Relaxed crystal structures

NiPtO3 (R-3), relaxed in r2SCAN+U:
{"group": "R-3", "cell": {"a": 5.165, "c": 13.75}, "sites": [["Ni", "6c", 0, 0, 0.3583], ["Pt", "6c", 0, 0, 0.1571], ["O", "18f", 0.3079, 0.0069, 0.2487]]}

Ni6PtO8 (Fm-3m), relaxed in r2SCAN+U:
{"group": "Fm-3m", "cell": {"a": 8.42}, "sites": [["Pt", "4a", 0, 0, 0], ["Ni", "24d", 0, 0.25, 0.25], ["O", "8c", 0.25, 0.25, 0.25], ["O", "24e", 0.2386, 0, 0]]}

HgNiO2 (R-3m), relaxed in r2SCAN+U:
{"group": "R-3m", "cell": {"a": 3.157, "c": 17.986}, "sites": [["Hg", "3a", 0, 0, 0], ["Ni", "3b", 0, 0, 0.5], ["O", "6c", 0, 0, 0.1107]]}

MgNiPt2O6 (R3), relaxed in r2SCAN+U:
{"group": "R3", "cell": {"a": 5.179, "c": 13.784}, "sites": [["Ni", "3a", 0, 0, 0.3583], ["Mg", "3a", 0, 0, 0.6403], ["Pt", "3a", 0, 0, 0.1572], ["Pt", "3a", 0, 0, 0.842], ["O", "9b", 0.3078, 0.0083, 0.2477], ["O", "9b", 0.691, 0.9926, 0.7513]]}

NiPtRh2O6 (R3), relaxed in r2SCAN+U:
{"group": "R3", "cell": {"a": 5.143, "c": 13.814}, "sites": [["Ni", "3a", 0, 0, 0.354], ["Rh", "3a", 0, 0, 0.647], ["Pt", "3a", 0, 0, 0.1528], ["Rh", "3a", 0, 0, 0.8447], ["O", "9b", 0.304, 0.0036, 0.2486], ["O", "9b", 0.6984, 0.9979, 0.7488]]}

NiPtO3 (R3c), relaxed in r2SCAN+U:
{"group": "R3c", "cell": {"a": 5.136, "c": 13.701}, "sites": [["Ni", "6a", 0, 0, 0.357], ["Pt", "6a", 0, 0, 0.1561], ["O", "18b", 0.3007, -0.0019, 0.2535]]}

NiPtO3 (R3c), relaxed in HSE06:
{"group": "R3c", "cell": {"a": 5.111, "c": 13.651}, "sites": [["Ni", "6a", 0, 0, 0.357], ["Pt", "6a", 0, 0, 0.1565], ["O", "18b", 0.2987, -0.0059, 0.2524]]}

NiSnO3 (R3c), relaxed in r2SCAN+U:
{"group": "R3c", "cell": {"a": 5.221, "c": 14.012}, "sites": [["Ni", "6a", 0, 0, 0.359], ["Sn", "6a", 0, 0, 0.1542], ["O", "18b", 0.3002, -0.0018, 0.2566]]}

NiPtCr2O6 (R3), relaxed in r2SCAN+U:
{"group": "R3", "cell": {"a": 5.057, "c": 13.703}, "sites": [["Ni", "3a", 0, 0, 0.354], ["Cr", "3a", 0, 0, 0.6484], ["Pt", "3a", 0, 0, 0.1541], ["Cr", "3a", 0, 0, 0.8446], ["O", "9b", 0.3124, -0.0015, 0.2469], ["O", "9b", 0.7002, 0.9938, 0.7486]]}

NiPtO4 (Cmmm), relaxed in r2SCAN+U:
{"group": "Cmmm", "cell": {"a": 6.255, "b": 6.547, "c": 3.062}, "sites": [["Ni", "2a", 0, 0, 0], ["Pt", "2c", 0.5, 0, 0.5], ["O", "4h", 0.1945, 0, 0.5], ["O", "4i", 0, 0.31, 0]]}

NiPtO4 (P2/m), no spin, relaxed in r2SCAN+U:
{"group": "P2/m", "cell": {"a": 4.322, "b": 3.014, "c": 4.457, "beta": 89.85}, "sites": [["Pt", "1a", 0, 0, 0], ["Ni", "1h", 0.5, 0.5, 0.5], ["O", "2m", 0.2752, 0, 0.3526], ["O", "2n", 0.7555, 0.5, 0.162]]}

NiPtO3 (Pna21), relaxed in r2SCAN+U:
{"group": "Pna2_1", "cell": {"a": 5.321, "b": 5.187, "c": 7.313}, "sites": [["Pt", "4a", 0.0274, 0.4995, 0.106], ["Ni", "4a", 0.9669, 0.0006, 0.89], ["O", "4a", 0.1035, 0.3624, 0.851], ["O", "4a", 0.8795, 0.148, 0.1536], ["O", "4a", 0.2383, 0.7996, 0.0058]]}

NiPtO3 (C2/m), relaxed in r2SCAN+U:
{"group": "C2/m", "cell": {"a": 5.369, "b": 9.035, "c": 5.165, "beta": 112.66}, "sites": [["Pt", "4g", 0, 0.1696, 0], ["Ni", "2b", 0, 0.5, 0], ["Ni", "2c", 0, 0, 0.5], ["O", "4i", 0.2146, 0, 0.2305], ["O", "8j", 0.2545, 0.3393, 0.2129]]}
